Relaxed point defects in TePr2O2 (I4/mmm)

Each is one defect in a periodic cell, named by the atoms that it adds and removes. Nearby atoms may have rearranged, and its site needn't be the most stable one. Unless it was free, the lattice is the bulk crystal's, which may come from another functional.

Pr in place of one Te atom (O24Pr25Te11, charge -1, atomic moments summing to 1.1 μB), relaxed in r2SCAN:
60
Lattice="8.1946 -8.1946 0 10.2433 2.0487 -6.5316 10.2433 2.0487 6.5316" pbc="T T T"
Pr 16.39 -4.094 -4.351
Pr 20.495 -4.082 -4.337
Pr 8.179 -0.014 -4.338
Pr 12.284 -0.005 -4.349
O 16.358 -6.15 -3.16
O 14.324 -4.086 -3.209
O 22.577 -4.087 -3.207
O 8.169 -2.091 -3.198
O 12.302 -2.068 -3.212
O 16.383 -2.024 -3.218
O 20.503 -2.005 -3.2
O 6.098 -0.012 -3.201
O 14.355 -0.005 -3.215
O 12.318 2.052 -3.162
O 18.446 -4.064 -3.147
O 10.226 -0.032 -3.141
Pr 14.309 -6.143 -2.055
Pr 6.101 -2.08 -2.093
Pr 10.242 -2.088 -2.057
Pr 18.436 -2.006 -2.056
Pr 22.577 -2.013 -2.094
Pr 14.369 2.052 -2.056
Pr 18.437 -6.144 -2.032
Pr 14.341 -2.044 -2.031
Te 8.212 -4.464 -0.009
Te 12.285 -4.121 -0.008
Te 16.404 -4.098 -0.006
Te 24.967 -4.097 -0.024
Te 20.653 -3.979 -0.015
Te 8.022 -0.11 0.001
Te 3.714 0.009 -0.01
Te 12.273 0.005 -0.006
Te 16.399 0.025 -0.014
Te 20.463 0.37 -0.021
Pr 14.31 -6.145 2.046
Pr 18.438 -6.145 2.023
Pr 10.244 -2.088 2.047
Pr 14.337 -2.049 2.02
Pr 18.436 -2.005 2.047
Pr 14.371 2.05 2.046
Pr 6.103 -2.081 2.086
Pr 22.578 -2.014 2.086
O 18.452 -4.061 3.132
O 10.234 -0.03 3.138
O 16.361 -6.144 3.152
O 14.326 -4.088 3.208
O 22.58 -4.082 3.197
O 8.177 -2.086 3.195
O 12.297 -2.07 3.211
O 16.376 -2.027 3.205
O 20.508 -2.004 3.19
O 6.103 -0.004 3.2
O 14.356 -0.008 3.201
O 12.322 2.057 3.152
Pr 16.397 -4.09 4.343
Pr 20.497 -4.08 4.33
Pr 8.186 -0.007 4.329
Pr 12.29 0.001 4.342
Pr 18.434 -6.143 6.53
Te 14.339 -2.048 6.517

Pr in place of one Te atom (O24Pr25Te11, charge +2, atomic moments summing to 1.4 μB), relaxed in r2SCAN:
60
Lattice="8.1946 -8.1946 0 10.2433 2.0487 -6.5316 10.2433 2.0487 6.5316" pbc="T T T"
Pr 18.429 -6.039 -5.438
Pr 12.425 -0.146 -4.468
Pr 16.232 -3.919 -4.378
O 16.447 -6.146 -3.469
O 10.229 0.066 -3.5
O 12.226 2.064 -3.481
O 18.45 -4.129 -3.396
O 14.282 -4.071 -3.179
O 22.618 -4.057 -3.188
O 12.299 -2.077 -3.221
O 16.369 -1.98 -3.165
O 20.532 -1.965 -3.191
O 14.358 -0.003 -3.215
Pr 10.263 -6.132 -2.174
Pr 10.23 -2.009 -2.153
Pr 14.357 -6.158 -2.136
Pr 6.084 -2.098 -2.088
Pr 18.461 -2.053 -2.092
Pr 10.246 2.048 -2.113
Pr 18.441 2.043 -2.125
Pr 14.306 2.054 -2.129
Pr 14.314 -2.027 -1.973
Pr 22.605 -1.981 -2.045
Te 16.451 -4.172 -0.061
Te 20.614 -4.071 -0.058
Te 12.203 0.052 -0.068
Te 8.209 -4.561 0.011
Te 4.123 -4.051 -0.001
Te 12.303 -4.056 -0.005
Te 24.942 -4.051 -0.005
Te 8.085 -0.143 -0.047
Te 16.338 0.017 -0.009
Te 3.784 0.065 0.005
Te 20.465 0.11 -0.019
Pr 18.429 -2.064 2.047
Pr 10.245 2.036 2.025
Pr 14.359 -6.138 2.066
Pr 10.421 -5.96 2.134
Pr 6.147 -2.035 2.122
Pr 10.264 -2.026 2.075
Pr 14.325 -2.041 2.052
Pr 22.528 -2.047 2.087
Pr 18.278 1.889 2.071
Pr 14.31 2.027 2.058
O 16.396 -6.161 3.207
O 14.35 -4.08 3.221
O 18.454 -4.107 3.178
O 22.566 -4.098 3.205
O 8.197 -2.072 3.236
O 16.377 -2.049 3.215
O 20.488 -2.019 3.224
O 6.126 0.003 3.245
O 10.238 -0.001 3.222
O 14.319 -0.006 3.24
O 12.281 2.047 3.214
O 12.302 -2.032 3.253
O 18.4 -0.07 3.308
O 16.32 2.016 3.307
Pr 16.401 -4.099 4.355
Pr 12.272 0.015 4.418

Pr in place of one Te atom (O24Pr25Te11, charge +4, atomic moments summing to 0.6 μB), loosely relaxed in r2SCAN:
60
Lattice="8.1946 -8.1946 0 10.2433 2.0487 -6.5316 10.2433 2.0487 6.5316" pbc="T T T"
Te 14.338 -2.048 -6.528
Pr 18.438 -6.14 -5.404
Pr 16.233 -3.943 -4.38
Pr 12.439 -0.156 -4.379
O 16.483 -6.156 -3.429
O 18.449 -4.184 -3.429
O 10.229 0.085 -3.421
O 12.195 2.062 -3.431
O 14.3 -4.076 -3.173
O 22.626 -4.059 -3.181
O 8.15 -2.138 -3.183
O 12.307 -2.086 -3.173
O 16.372 -2.008 -3.177
O 20.527 -1.955 -3.186
O 6.052 -0.036 -3.179
O 14.378 -0.019 -3.178
Pr 10.296 -6.09 -2.21
Pr 18.387 2.001 -2.212
Pr 14.362 -6.145 -2.116
Pr 6.061 -2.126 -2.085
Pr 18.442 -2.069 -2.117
Pr 10.234 -2.022 -2.112
Pr 22.618 -1.965 -2.086
Pr 14.318 2.05 -2.122
Pr 18.44 -6.141 -2.018
Pr 14.34 -2.046 -1.945
Te 16.472 -4.182 -0.064
Te 20.652 -3.935 -0.052
Te 12.207 0.086 -0.061
Te 8.211 -4.704 -0.001
Te 12.304 -4.088 -0.025
Te 25.207 -4.108 0.004
Te 8.026 -0.159 -0.049
Te 3.473 0.02 0.002
Te 16.373 -0.007 -0.017
Te 20.471 0.618 0.006
Pr 18.437 -6.143 2.023
Pr 14.338 -2.048 1.994
Pr 14.359 -6.131 2.052
Pr 6.118 -2.075 2.097
Pr 18.421 -2.066 2.054
Pr 10.254 -2.029 2.051
Pr 22.558 -2.022 2.099
Pr 14.32 2.036 2.051
Pr 10.424 -5.964 2.162
Pr 18.258 1.872 2.161
O 16.399 -6.157 3.208
O 14.342 -4.078 3.189
O 18.451 -4.105 3.205
O 22.595 -4.081 3.185
O 8.178 -2.104 3.193
O 12.306 -2.046 3.191
O 16.371 -2.049 3.191
O 20.501 -1.986 3.193
O 6.089 -0.012 3.186
O 10.232 0.011 3.198
O 14.337 -0.015 3.186
O 12.28 2.067 3.21
Pr 16.369 -4.074 4.328
Pr 12.311 -0.016 4.327

One Te vacancy (O48Pr48Te23, charge +2), relaxed in r2SCAN:
119
Lattice="12.2919 8.1946 0 12.2919 -8.1946 0 0 8.1946 -13.0632" pbc="T T T"
Pr 6.145 6.136 -10.956
Pr 18.44 6.136 -10.955
Pr 10.222 6.153 -10.951
Pr 14.365 6.153 -10.951
Pr 10.22 10.237 -10.952
Pr 14.363 10.237 -10.952
Pr 6.145 10.255 -10.955
Pr 18.44 10.254 -10.956
Pr 10.201 2.098 -10.905
Pr 14.385 2.098 -10.909
Pr 2.093 6.098 -10.906
Pr 22.491 6.098 -10.91
O 10.257 0 -9.814
O 14.328 0.001 -9.813
O 12.294 2.046 -9.81
O 8.182 2.064 -9.757
O 16.403 2.063 -9.758
O 6.147 4.098 -9.78
O 10.229 4.127 -9.757
O 14.355 4.126 -9.759
O 18.439 4.098 -9.779
O 4.111 6.131 -9.758
O 12.294 6.145 -9.816
O 20.474 6.133 -9.758
O 8.183 6.15 -9.786
O 16.404 6.152 -9.784
O 6.127 8.195 -9.802
O 10.23 8.195 -9.791
O 14.356 8.195 -9.791
O 18.458 8.195 -9.802
O 8.181 10.239 -9.784
O 12.292 10.246 -9.816
O 16.402 10.241 -9.785
O 10.23 12.264 -9.76
O 14.355 12.264 -9.758
O 12.291 14.345 -9.814
Pr 8.201 0.001 -8.596
Pr 12.292 0 -8.598
Pr 16.385 0 -8.597
Pr 4.115 4.08 -8.573
Pr 8.178 4.116 -8.573
Pr 12.293 4.108 -8.599
Pr 16.405 4.115 -8.576
Pr 20.472 4.081 -8.576
Pr 8.176 8.194 -8.603
Pr 12.293 8.195 -8.622
Pr 16.409 8.197 -8.603
Pr 12.292 12.284 -8.599
Te 10.249 -2.044 -6.534
Te 14.34 -2.043 -6.536
Te 6.152 2.042 -6.535
Te 10.246 2.045 -6.536
Te 14.335 2.046 -6.534
Te 18.442 2.039 -6.534
Te 10.254 6.149 -6.532
Te 6.141 6.155 -6.535
Te 14.332 6.153 -6.53
Te 18.435 6.158 -6.533
Te 10.252 10.237 -6.531
Te 14.331 10.243 -6.532
Pr 12.292 -4.082 -4.465
Pr 8.177 0.001 -4.46
Pr 16.407 0.001 -4.46
Pr 4.115 4.115 -4.487
Pr 8.177 4.081 -4.487
Pr 12.292 4.083 -4.465
Pr 16.405 4.081 -4.489
Pr 20.472 4.115 -4.489
Pr 8.198 8.194 -4.466
Pr 12.292 8.196 -4.465
Pr 16.387 8.196 -4.466
Pr 12.292 0 -4.443
O 12.292 -6.148 -3.254
O 10.231 -4.068 -3.304
O 14.355 -4.069 -3.305
O 8.183 -2.045 -3.278
O 16.403 -2.043 -3.278
O 6.128 0 -3.26
O 10.23 0 -3.27
O 14.355 0.002 -3.27
O 18.456 0.001 -3.26
O 8.181 2.045 -3.278
O 16.402 2.046 -3.279
O 4.11 2.064 -3.304
O 20.474 2.063 -3.306
O 6.146 4.098 -3.28
O 10.229 4.07 -3.306
O 14.354 4.07 -3.304
O 18.438 4.098 -3.286
O 8.183 6.132 -3.304
O 12.293 6.148 -3.257
O 16.403 6.132 -3.305
O 10.257 8.195 -3.253
O 14.328 8.196 -3.253
O 12.292 -2.048 -3.244
O 12.293 2.049 -3.244
Pr 2.091 2.096 -2.155
Pr 22.492 2.096 -2.157
Pr 10.202 6.099 -2.156
Pr 14.384 6.099 -2.158
Pr 6.144 -2.06 -2.109
Pr 18.441 -2.058 -2.109
Pr 10.221 -2.043 -2.111
Pr 14.364 -2.043 -2.114
Pr 10.221 2.044 -2.114
Pr 14.364 2.044 -2.111
Pr 6.144 2.059 -2.109
Pr 18.44 2.061 -2.109
Te 12.288 -4.408 -0.002
Te 8.19 -4.077 0.001
Te 16.396 -4.075 -0.006
Te 3.743 0.002 0.001
Te 8.081 -0.001 -0.004
Te 12.294 0.001 -0.007
Te 16.504 0 -0.006
Te 20.844 -0.001 0
Te 8.19 4.077 -0.007
Te 16.395 4.081 0.001
Te 12.297 4.41 0
